Relaxed structures: P63/mmc PtSn(10-10) on Pm-3m LaPd3(100)

3 cells of PtSn(10-10) on 4 of LaPd3(100), with [1-210] along [010]; the film is strained by +2.1% and +1.4% in the plane and −1.6% along its normal. The learned potential PET-MAD placed the film on the substrate, for up to three pairs of terminations. DFT then relaxed up to 6 Å on each side of the interface, with the rest of the substrate held and the rest of the film rigid, and the same atoms of each slab alone.

The interface (12 La, 36 Pd, 24 Pt and 24 Sn atoms), relaxed in r2SCAN+rVV10:
96
Lattice="4.1837 0 0 0 16.735 0 0 0 38.4" pbc="T T F"
La 0 0.001 6.879
La 0 4.184 6.879
La 0 8.368 6.879
La 0 12.552 6.879
Pd 2.091 2.087 7.262
Pd 2.091 6.271 7.262
Pd 2.091 10.455 7.262
Pd 2.091 14.639 7.262
Pd 0.001 2.091 9.084
Pd 2.091 4.181 9.083
Pd 0.001 6.275 9.084
Pd 2.091 8.364 9.083
Pd 0.001 10.459 9.084
Pd 2.091 12.548 9.083
Pd 0.001 14.643 9.084
Pd 2.091 16.732 9.083
La 4.179 -0.001 11.214
Pd 2.089 2.091 11.198
La 4.179 4.182 11.214
Pd 2.089 6.274 11.198
La 4.179 8.366 11.214
Pd 2.089 10.458 11.198
La 4.179 12.55 11.214
Pd 2.089 14.642 11.198
Pd 4.179 6.281 13.212
Pd 2.087 8.367 13.232
Pd 4.179 10.45 13.213
Pd 4.178 2.098 13.325
Pd 2.087 4.089 13.289
Pd 2.087 12.643 13.288
Pd 4.178 14.634 13.324
Pd 2.086 16.733 13.307
Pd 2.087 6.281 14.949
Pd 2.087 10.453 14.953
Pd 2.085 2.117 15.414
Pd 2.085 14.613 15.416
La 4.175 16.732 15.388
La 4.178 4.273 15.497
La 4.178 12.461 15.492
La 4.175 8.366 15.661
Pd 2.08 16.73 17.443
Pd 2.069 6.827 17.525
Pd 2.069 9.89 17.525
Pd 4.175 2.111 17.574
Pd 2.084 3.904 17.601
Pd 2.084 12.815 17.595
Pd 4.175 14.613 17.579
Pd 4.161 8.361 18.644
Sn 4.164 5.52 18.857
Sn 4.165 11.207 18.853
Sn 4.167 16.732 19.16
Pt 2.074 1.506 19.978
Pt 2.074 15.226 19.982
Pt 2.072 4.238 20.268
Pt 2.071 6.998 20.265
Pt 2.071 9.734 20.264
Pt 2.072 12.494 20.265
Sn 4.165 2.794 21.23
Sn 4.165 13.936 21.231
Sn 4.163 8.367 21.355
Sn 2.072 -0.001 22.323
Sn 2.071 5.596 22.535
Sn 2.071 11.138 22.534
Pt 4.163 1.381 23.584
Pt 4.163 4.171 23.638
Pt 4.163 12.562 23.638
Pt 4.163 15.352 23.584
Pt 4.163 6.967 23.68
Pt 4.163 9.766 23.68
Sn 2.071 2.788 24.768
Sn 2.071 8.367 24.768
Sn 2.071 13.945 24.768
Sn 4.163 -0.001 25.995
Sn 4.163 5.578 25.995
Sn 4.163 11.156 25.995
Pt 2.071 1.393 27.122
Pt 2.068 4.184 27.12
Pt 2.071 6.971 27.122
Pt 2.068 9.763 27.12
Pt 2.071 12.549 27.122
Pt 2.068 15.341 27.12
Sn 4.163 2.79 28.243
Sn 4.163 8.369 28.243
Sn 4.163 13.947 28.243
Sn 2.069 0.001 29.485
Sn 2.069 5.579 29.485
Sn 2.069 11.157 29.485
Pt 4.159 1.38 30.555
Pt 4.16 4.204 30.557
Pt 4.159 6.958 30.555
Pt 4.16 9.783 30.557
Pt 4.159 12.536 30.555
Pt 4.16 15.361 30.557
Sn 2.069 2.793 31.541
Sn 2.069 8.371 31.541
Sn 2.069 13.949 31.541

The strained slab of P63/mmc PtSn(10-10) alone (24 Pt and 24 Sn atoms), relaxed in r2SCAN+rVV10:
48
Lattice="4.1837 0 0 0 16.735 0 0 0 25.6" pbc="T T F"
Sn 4.161 0 6.663
Sn 4.161 5.578 6.663
Sn 4.161 11.156 6.663
Pt 2.069 1.395 7.675
Pt 2.069 4.183 7.675
Pt 2.069 6.973 7.675
Pt 2.069 9.761 7.675
Pt 2.069 12.552 7.675
Pt 2.069 15.339 7.675
Sn 4.161 2.789 8.652
Sn 4.161 8.367 8.652
Sn 4.161 13.945 8.652
Sn 2.069 0 9.967
Sn 2.069 5.578 9.967
Sn 2.069 11.156 9.967
Pt 4.161 1.402 11.052
Pt 4.161 4.175 11.052
Pt 4.161 6.981 11.052
Pt 4.161 9.754 11.052
Pt 4.161 12.559 11.052
Pt 4.161 15.332 11.052
Sn 2.069 2.789 12.187
Sn 2.069 8.367 12.187
Sn 2.069 13.945 12.187
Sn 4.161 0 13.414
Sn 4.161 5.578 13.414
Sn 4.161 11.156 13.414
Pt 2.069 1.393 14.541
Pt 2.067 4.185 14.539
Pt 2.069 6.971 14.541
Pt 2.067 9.763 14.539
Pt 2.069 12.55 14.541
Pt 2.067 15.341 14.539
Sn 4.161 2.791 15.662
Sn 4.161 8.369 15.662
Sn 4.161 13.947 15.662
Sn 2.067 0.001 16.904
Sn 2.067 5.58 16.904
Sn 2.067 11.158 16.904
Pt 4.157 1.38 17.974
Pt 4.158 4.205 17.976
Pt 4.157 6.958 17.974
Pt 4.158 9.783 17.976
Pt 4.157 12.537 17.974
Pt 4.158 15.361 17.976
Sn 2.067 2.793 18.96
Sn 2.067 8.371 18.96
Sn 2.067 13.95 18.96

The interface (12 La, 36 Pd, 24 Pt and 24 Sn atoms), relaxed in r2SCAN+rVV10:
96
Lattice="4.1837 0 0 0 16.735 0 0 0 38.4" pbc="T T F"
Pd 4.179 2.089 6.74
Pd 2.089 4.179 6.739
Pd 4.179 6.273 6.74
Pd 2.089 8.363 6.739
Pd 4.179 10.457 6.74
Pd 2.089 12.547 6.739
Pd 4.179 14.641 6.74
Pd 2.089 16.731 6.739
La 0 -0.001 8.658
La 0 4.183 8.658
La 0 8.367 8.658
La 0 12.551 8.658
Pd 2.09 2.09 8.761
Pd 2.09 6.274 8.761
Pd 2.09 10.457 8.761
Pd 2.09 14.641 8.761
Pd 2.091 -0.001 10.818
Pd 0.002 2.092 10.819
Pd 2.091 4.183 10.818
Pd 0.002 6.276 10.819
Pd 2.091 8.366 10.818
Pd 0.002 10.459 10.819
Pd 2.091 12.55 10.818
Pd 0.002 14.643 10.819
La 0.001 8.36 12.81
Pd 2.094 10.468 12.847
La 0.001 12.574 12.847
La 0.001 0.007 12.921
Pd 2.094 2.095 12.927
La 0.001 4.178 12.904
Pd 2.094 6.268 12.871
Pd 2.094 14.655 12.896
Pd 2.094 8.375 14.856
Pd 0.003 10.484 14.882
Pd 2.094 12.545 14.933
Pd 0.003 2.101 15.007
Pd 2.094 4.254 15.048
Pd 0.003 6.27 14.964
Pd 0.003 14.653 15.002
Pd 2.094 16.706 15.068
Pd 2.095 2.115 16.759
Pd 2.095 10.448 16.756
Pd 2.095 14.596 16.826
Pd 2.095 6.364 16.856
La 0.004 8.432 16.962
La 0.004 12.466 17.142
La 0.004 4.295 17.337
La 0.003 16.697 17.389
Sn 2.097 2.285 19.34
Sn 2.097 7.636 19.284
Sn 2.097 13.768 19.343
Pt 0.006 9.307 20.132
Pt 0.006 12.131 20.261
Pt 0.005 0.948 20.413
Pt 0.005 3.721 20.387
Pt 0.005 6.479 20.403
Pt 0.005 14.943 20.443
Sn 2.098 10.692 21.237
Sn 2.097 5.104 21.393
Sn 2.097 16.321 21.419
Sn 0.007 7.988 22.621
Sn 0.007 13.465 22.69
Sn 0.007 2.356 22.752
Pt 2.099 9.341 23.705
Pt 2.099 12.091 23.724
Pt 2.099 0.951 23.793
Pt 2.099 3.761 23.785
Pt 2.099 6.545 23.757
Pt 2.099 14.897 23.778
Sn 0.007 5.143 24.895
Sn 0.007 10.721 24.895
Sn 0.007 16.3 24.895
Sn 2.099 2.354 26.122
Sn 2.099 7.933 26.122
Sn 2.099 13.511 26.122
Pt 0.005 0.961 27.247
Pt 0.007 3.747 27.249
Pt 0.005 6.539 27.247
Pt 0.007 9.326 27.249
Pt 0.005 12.117 27.247
Pt 0.007 14.904 27.249
Sn 2.099 5.145 28.37
Sn 2.099 10.724 28.37
Sn 2.099 16.302 28.37
Sn 0.005 2.356 29.611
Sn 0.005 7.934 29.611
Sn 0.005 13.512 29.611
Pt 2.096 0.981 30.683
Pt 2.095 3.735 30.681
Pt 2.096 6.559 30.683
Pt 2.095 9.313 30.681
Pt 2.096 12.137 30.683
Pt 2.095 14.891 30.681
Sn 0.005 5.147 31.668
Sn 0.005 10.726 31.668
Sn 0.005 16.304 31.668
